Computed properties of LiIn5S4Se4 (P-42m)

This crystal was built from CuIn5S4Se4 (P-42m; itself a constructed crystal) by replacing Cu by Li.

GPAW relaxed the cell in PBEsol, with GPAW's PBE PAW data sets, plane waves to 550 eV, Gaussian smearing of 0.02 eV. That geometry also served for the hybrid HSE06 (VASP). A copy was also relaxed with the machine-learned potential SevenNet-0 and r2SCAN (VASP).

Computing times, on virtual CPUs of a shared Intel Xeon server
Method | k-points | One run
PBEsol (GPAW) | 5×5×2 | 2.8 min on 2 CPUs
r2SCAN (VASP) | 5×5×2 | not given
OFR2 (VASP) | 5×5×2 | not given
HSE06 (VASP) | 3×3×1 | not given
SevenNet-0 | n/a | under 1 s on 1 CPU
One run is the wall time to compute the 14-atom cell from scratch, at fixed geometry with those k-points, plus any analysis of its bands, orbitals and charges, which differs between methods.

The formation energy's elemental references include the S8 molecule.

data_LiIn5S4Se4
_symmetry_space_group_name_H-M 'P-42m'
_symmetry_Int_Tables_number 111
_cell_length_a 5.633
_cell_length_b 5.633
_cell_length_c 11.426
_cell_angle_alpha 90
_cell_angle_beta 90
_cell_angle_gamma 90
loop_
_atom_site_label
_atom_site_fract_x
_atom_site_fract_y
_atom_site_fract_z
S1 0.2624 0.7376 0.1099
Li1 0 0 0
Se1 0.2199 0.2199 0.3828
In1 0.5 0.5 0.5
In2 0 0.5 0.2323

Li has 4 S at 2.44 Å.

Property | Method and value
Band gap (eV) | PBEsol gives 1.07, HSE06 gives 2.12, r2SCAN gives 1.60
Formation energy (eV/atom) | PBEsol gives −0.628, SevenNet-0 gives −0.639
Volume per atom (Å³) | PBEsol gives 25.89, SevenNet-0 gives 27.99, r2SCAN gives 26.91
Bulk modulus (GPa) | PBEsol gives 29, SevenNet-0 gives 22
Harmonic-mean electron mass (m_e) | PBEsol gives 0.143
Shear modulus (GPa) | PBEsol gives 15, SevenNet-0 gives 12
Debye temperature from elasticity (K) | PBEsol gives 203, SevenNet-0 gives 185

In PBEsol the gap is direct; the valence edge is mainly S p and Se p.

At 0 K, PBEsol finds no imaginary vibration at the zone centre.